Relaxed surfaces of V2N2TiGa (P3m1)

Miller indices refer to the conventional cell with roughly a = 2.9 Å, c = 9.2 Å. A slab's termination, or an adsorbate's site, needn't be the most stable one. Unless it was free, the lattice is the bulk crystal's, which may come from another functional.

A (01-11) slab (6 Ga, 12 N, 6 Ti and 12 V atoms), relaxed in r2SCAN with the first 15 atoms held:
36
Lattice="2.8834 0 0 -1.4417 9.5163 0 0 0 29.1831" pbc="T T F"
N 1.442 3.622 12.22
Ga 0 6.989 12.157
Ti 1.442 9.321 12.385
N 1.442 1.169 12.875
V 0 2.594 13.341
V 1.442 5.177 13.535
N 0 4.28 14.623
Ga 1.442 7.647 14.56
Ti 1.442 0.462 14.789
N 0 1.827 15.278
V 1.442 3.252 15.745
V 0 5.835 15.939
N 1.442 4.938 17.027
Ga 0 8.305 16.963
Ti 0 1.12 17.192
Ga 0 5.733 7.432
Ti 1.442 8.137 7.6
N 1.442 0.01 7.952
V 0 1.165 8.712
V 1.442 3.856 8.833
N 0 2.932 9.771
Ga 1.442 6.327 9.765
Ti 0 8.644 9.915
N 0 0.493 10.508
V 1.442 1.966 10.984
V 0 4.526 11.161
N 1.442 2.467 17.747
V 0 3.901 18.106
V 1.442 6.522 18.247
N 0 5.616 19.306
Ga 1.442 8.996 19.533
Ti 1.442 1.918 19.684
N 0 3.173 20.22
V 1.442 4.623 20.334
V 0 6.92 20.717
N 1.442 6.174 21.555

A (10-11) slab (6 Ga, 12 N, 6 Ti and 12 V atoms, net moment 1.8 μB), relaxed in r2SCAN with the first 15 atoms held:
36
Lattice="2.8834 0 0 -1.4417 9.5055 0 0 0 29.2184" pbc="T T F"
Ga 1.442 3.713 12.162
N 0 7.186 12.244
V 0 1.452 12.435
N 1.442 0.128 12.92
V 1.442 8.179 13.368
Ti 0 5.609 13.538
Ga 0 3.065 14.568
N 1.442 6.538 14.65
V 1.442 0.804 14.841
N 1.442 8.986 15.326
V 0 7.532 15.774
Ti 1.442 4.961 15.944
Ga 1.442 2.417 16.974
N 0 5.891 17.056
V 0 0.157 17.247
Ga 1.442 4.943 7.418
V 0 2.662 7.811
N 1.442 1.336 8.068
Ti 0 7.057 8.601
V 0 0.124 8.739
Ga 0 4.413 9.753
N 1.442 7.844 9.785
V 1.442 2.103 10.052
N 0 0.771 10.551
V 0 8.779 10.998
Ti 1.442 6.268 11.077
N 0 8.341 17.803
V 1.442 6.882 18.169
Ti 0 4.294 18.356
N 1.442 5.213 19.426
Ga 0 1.736 19.614
V 0 8.92 19.62
N 1.442 7.736 20.196
V 0 6.297 20.385
Ti 1.442 3.975 20.987
N 0 4.895 21.745

A (01-13) slab (6 Ga, 12 N, 6 Ti and 12 V atoms, net moment 1.9 μB), relaxed in r2SCAN with the first 12 atoms held:
36
Lattice="2.8834 0 0 -1.4417 11.8504 0 0 0 25.4088" pbc="T T F"
V 1.442 4.693 11.21
N 0 3.201 11.361
Ti 1.442 1.756 11.467
N 1.442 6.754 11.698
Ga 1.442 11.382 12.204
V 1.442 8.709 12.269
V 0 6.269 13.14
N 1.442 4.777 13.291
Ti 0 3.332 13.397
N 0 8.33 13.628
Ga 1.442 1.108 14.134
V 0 10.285 14.199
N 0 0.208 7.319
Ti 0 10.627 7.522
V 1.442 1.585 7.609
N 1.442 3.552 7.85
Ga 1.442 8.273 8.194
V 1.442 5.326 8.425
V 0 3.167 9.31
Ti 0 0.148 9.472
N 1.442 1.632 9.506
N 0 5.169 9.746
Ga 0 9.777 10.207
V 0 7.153 10.302
V 1.442 7.833 15.036
Ti 1.442 4.957 15.335
N 0 6.389 15.292
N 1.442 9.891 15.483
Ga 0 2.725 16.132
V 1.442 11.797 16.151
V 0 9.538 16.824
Ti 0 6.759 17.293
N 1.442 8.094 17.31
N 0 11.284 17.503
V 1.442 1.29 17.862
Ga 1.442 4.332 18.035

A (10-13) slab (6 Ga, 12 N, 6 Ti and 12 V atoms, net moment 1.9 μB), relaxed in r2SCAN with the first 12 atoms held:
36
Lattice="2.8834 0 0 -1.4417 11.8244 0 0 0 25.4147" pbc="T T F"
V 0 7.092 11.218
N 1.442 8.603 11.401
V 0 10.01 11.497
N 0 5.071 11.722
Ga 0 0.361 12.167
Ti 0 3.104 12.262
V 1.442 5.522 13.152
N 0 7.032 13.335
V 1.442 8.439 13.431
N 1.442 3.501 13.656
Ga 0 10.615 14.102
Ti 1.442 1.533 14.196
N 1.442 11.674 7.472
V 1.442 1.197 7.728
V 0 10.308 7.743
N 0 8.389 7.832
Ga 0 3.485 8.179
Ti 0 6.557 8.279
V 1.442 8.66 9.344
N 0 10.203 9.58
V 1.442 11.618 9.582
N 1.442 6.675 9.714
Ga 1.442 2 10.208
Ti 1.442 4.738 10.255
V 0 3.962 15.056
N 1.442 5.442 15.309
V 0 6.905 15.325
N 0 1.928 15.55
Ga 1.442 9.05 16.137
Ti 0 0 16.249
V 1.442 2.373 16.886
V 1.442 5.139 17.183
N 0 3.852 17.291
N 1.442 0.404 17.555
Ga 0 7.395 17.991
Ti 0 10.399 18.153

A (10-12) slab (10 Ga, 20 N, 10 Ti and 20 V atoms), relaxed in r2SCAN with the first 24 atoms held:
60
Lattice="5.7573 0 0 -0.0084 10.4531 0 0 0 24.7635" pbc="T T F"
Ga 2.856 1.709 10.423
Ga 5.735 1.709 10.423
V 1.406 6.904 10.402
V 4.285 6.904 10.402
N 2.862 5.371 10.525
N 5.74 5.371 10.525
V 1.436 3.956 10.712
V 4.315 3.956 10.712
Ti 2.849 9.442 10.839
Ti 5.728 9.442 10.839
N 2.848 7.604 11.733
N 5.726 7.604 11.733
Ga 1.412 0.515 12.614
Ga 4.291 0.515 12.614
V 2.841 5.71 12.593
V 5.72 5.71 12.593
N 1.418 4.177 12.717
N 4.296 4.177 12.717
V 2.871 2.762 12.904
V 5.75 2.762 12.904
Ti 1.405 8.248 13.031
Ti 4.284 8.248 13.031
N 1.404 6.41 13.924
N 4.282 6.41 13.924
N 2.845 9.632 7.409
N 5.724 9.632 7.409
Ga 1.44 2.906 8.203
Ga 4.318 2.906 8.203
Ti 1.414 0.005 8.294
Ti 4.293 0.005 8.294
N 1.425 6.55 8.301
N 4.304 6.551 8.301
V 2.847 7.999 8.417
V 5.726 7.999 8.417
V 0.014 5.204 8.568
V 2.893 5.204 8.568
N 1.411 8.823 9.583
N 4.29 8.823 9.583
V 1.394 4.543 14.752
V 4.273 4.543 14.752
Ga 2.838 9.744 14.805
Ga 5.717 9.744 14.805
N 2.85 2.975 14.857
N 5.729 2.975 14.857
V 1.436 1.571 15.052
V 4.315 1.571 15.052
Ti 2.842 7.044 15.293
Ti 5.72 7.044 15.292
N 2.833 5.182 16.139
N 5.711 5.182 16.139
V 2.834 3.183 16.789
V 5.713 3.183 16.789
V 2.792 0.486 17.107
V 5.671 0.486 17.107
N 1.367 1.828 17.144
N 4.245 1.828 17.144
Ga 1.38 8.619 17.06
Ga 4.259 8.619 17.06
Ti 1.401 5.597 17.437
Ti 4.28 5.597 17.437

A (10-10) slab (10 Ga, 20 N, 10 Ti and 20 V atoms), relaxed in r2SCAN with the first 24 atoms held:
60
Lattice="5.7573 0 0 -2.8965 9.1788 0 0 0 27.1822" pbc="T T F"
Ti -0.021 2.466 11.514
Ti 2.858 2.466 11.514
V -0.008 6.766 11.526
V 2.871 6.766 11.526
V 1.415 0.027 12.341
V 4.293 0.027 12.341
Ga -1.467 4.653 12.345
Ga 1.412 4.653 12.345
N -0.023 1.277 13.177
N 2.856 1.277 13.177
N -0.026 7.917 13.182
N 2.852 7.917 13.182
Ti 1.414 2.463 14.009
Ti 4.292 2.463 14.009
V -1.452 6.763 14.022
V 1.427 6.763 14.022
V 2.849 0.024 14.837
V 5.728 0.024 14.837
Ga -0.032 4.651 14.841
Ga 2.847 4.651 14.841
N 1.412 1.274 15.673
N 4.291 1.274 15.673
N -1.471 7.914 15.678
N 1.408 7.914 15.678
V -1.465 9.097 7.698
V 1.414 9.097 7.698
N -0.01 1.309 8.069
N 2.868 1.309 8.069
N -0.018 7.792 8.211
N 2.86 7.792 8.211
Ti 1.427 2.339 8.91
Ti 4.306 2.339 8.91
V -1.439 6.814 9.072
V 1.44 6.814 9.072
Ga -0.013 4.629 9.703
Ga 2.866 4.629 9.703
V 2.85 0.028 9.936
V 5.728 0.028 9.936
N 1.418 1.313 10.655
N 4.297 1.313 10.655
N -1.467 7.91 10.683
N 1.412 7.91 10.683
V 0 6.777 16.449
V 2.878 6.777 16.449
Ti -0.035 2.437 16.532
Ti 2.843 2.437 16.532
Ga 1.405 4.64 17.275
Ga 4.284 4.64 17.275
V 1.387 0.041 17.449
V 4.266 0.041 17.449
N -0.084 7.891 18.193
N 2.795 7.891 18.193
N -0.044 1.327 18.303
N 2.834 1.327 18.303
V -1.526 6.748 18.741
V 1.353 6.748 18.741
Ti 1.398 2.496 18.968
Ti 4.277 2.496 18.968
Ga -0.06 4.699 19.757
Ga 2.818 4.699 19.757

A (01-13) slab (12 Ga, 24 N, 12 Ti and 24 V atoms, net moment 3.4 μB), relaxed in r2SCAN with the first 28 atoms held:
72
Lattice="2.8834 0 0 0 23.7008 0 0 0 26.3448" pbc="T T F"
Ga 1.442 11.382 11.21
Ga 0 23.232 11.21
V 1.442 8.709 11.275
V 0 20.559 11.275
V 0 6.269 12.146
V 1.442 18.119 12.146
N 1.442 4.777 12.297
N 0 16.628 12.297
Ti 0 3.332 12.403
Ti 1.442 15.182 12.403
N 0 8.33 12.634
N 1.442 20.18 12.634
Ga 1.442 1.108 13.14
Ga 0 12.958 13.14
V 0 10.285 13.205
V 1.442 22.135 13.205
V 1.442 7.845 14.076
V 0 19.695 14.076
N 0 6.353 14.227
N 1.442 18.204 14.227
Ti 1.442 4.908 14.333
Ti 0 16.758 14.333
N 1.442 9.906 14.564
N 0 21.756 14.564
V 0 0.011 15.135
Ga 0 2.684 15.07
V 1.442 11.861 15.135
Ga 1.442 14.534 15.07
Ga 0 19.988 7.286
V 0 17.411 7.591
N 1.442 1.78 8.266
N 0 13.54 8.279
Ti 0 0.356 8.479
V 0 3.158 8.541
Ti 1.442 12.131 8.511
V 1.442 14.909 8.51
N 0 5.13 8.787
N 1.442 16.95 8.797
Ga 1.442 21.715 9.109
Ga 0 9.823 9.184
V 0 6.899 9.369
V 1.442 19.003 9.388
V 1.442 4.738 10.246
V 0 16.569 10.268
Ti 1.442 1.743 10.426
N 0 3.219 10.44
Ti 0 13.555 10.429
N 1.442 15.029 10.42
N 1.442 6.745 10.684
N 0 18.584 10.721
V 0 9.407 15.96
V 1.442 21.261 15.975
N 0 19.807 16.222
Ti 0 6.517 16.293
N 1.442 7.953 16.259
Ti 1.442 18.376 16.263
N 0 11.496 16.412
N 1.442 23.342 16.429
Ga 1.442 4.274 17.054
V 0 13.41 17.074
Ga 0 16.16 17.056
V 1.442 1.464 17.268
V 1.442 11.19 17.748
V 0 22.829 17.743
Ti 1.442 8.476 18.218
Ti 0 20.075 18.233
N 1.442 21.441 18.216
N 0 0.991 18.303
N 0 9.77 18.281
N 1.442 12.921 18.437
V 1.442 14.771 18.8
Ga 1.442 17.722 18.971

A (01-12) slab (10 Ga, 20 N, 10 Ti and 20 V atoms), relaxed in r2SCAN with the first 24 atoms held:
60
Lattice="5.7573 0 0 -0.0273 10.4432 0 0 0 24.7632" pbc="T T F"
V 1.424 1.218 10.383
V 4.303 1.218 10.383
Ga 2.856 6.474 10.368
Ga 5.735 6.474 10.368
N 2.865 2.716 10.519
N 5.744 2.716 10.519
Ti 1.423 4.155 10.683
Ti 4.302 4.155 10.683
V -0.008 9.129 10.833
V 2.871 9.129 10.833
N 0.001 0.488 11.737
N 2.879 0.488 11.737
V 2.859 2.409 12.576
V 5.737 2.409 12.576
Ga 1.412 7.665 12.562
Ga 4.291 7.665 12.562
N 1.421 3.906 12.713
N 4.3 3.906 12.713
Ti 2.858 5.346 12.877
Ti 5.736 5.346 12.877
V 1.427 10.319 13.026
V 4.306 10.319 13.026
N 1.435 1.679 13.931
N 4.314 1.679 13.931
N 2.852 8.737 7.519
N 5.73 8.737 7.519
Ga 1.431 5.249 8.148
Ga 4.31 5.25 8.148
N 1.43 1.491 8.219
N 4.309 1.491 8.219
V 2.873 0.058 8.419
V 5.752 0.058 8.418
V 1.415 8.101 8.445
V 4.294 8.101 8.445
Ti 2.866 2.849 8.473
Ti 5.744 2.848 8.473
N 1.418 9.704 9.609
N 4.296 9.704 9.609
V 1.414 3.581 14.73
V 4.292 3.581 14.73
Ga 2.841 8.899 14.813
Ga 5.72 8.899 14.813
N 2.85 5.119 14.864
N 5.729 5.119 14.864
Ti 1.407 6.581 15.119
Ti 4.286 6.581 15.119
V 0.02 1.051 15.237
V 2.899 1.051 15.237
N 2.825 2.931 16.114
N 5.704 2.931 16.114
V 2.834 4.885 16.773
V 5.713 4.885 16.773
Ga 1.41 10.004 17.068
Ga 4.288 10.004 17.068
N 1.404 6.197 17.243
N 4.283 6.197 17.243
V 1.337 2.303 17.258
V 4.215 2.303 17.258
Ti 2.852 7.618 17.278
Ti 5.731 7.618 17.278

A (0001) slab (4 Ga, 8 N, 4 Ti and 8 V atoms), relaxed in r2SCAN with the first 10 atoms held:
24
Lattice="2.8834 0 0 0 4.9833 0 0 0 30.8688" pbc="T T F"
V 1.442 2.459 11.902
V 0 4.951 11.902
N 0 1.632 13.153
N 1.442 4.124 13.153
Ti 1.442 0.8 14.34
Ti 0 3.292 14.34
Ga 1.442 2.456 16.529
Ga 0 4.947 16.529
V 1.442 0.816 18.64
V 0 3.307 18.64
Ga 1.442 2.487 7.293
Ga 0 4.979 7.293
V 1.442 0.832 9.448
V 0 3.324 9.448
N 0 1.635 10.624
N 1.442 4.127 10.624
N 0 1.62 19.795
N 1.442 4.111 19.795
V 1.442 2.44 21.081
V 0 4.931 21.081
N 0 1.63 22.338
N 1.442 4.121 22.338
Ti 1.442 0.824 23.517
Ti 0 3.316 23.517
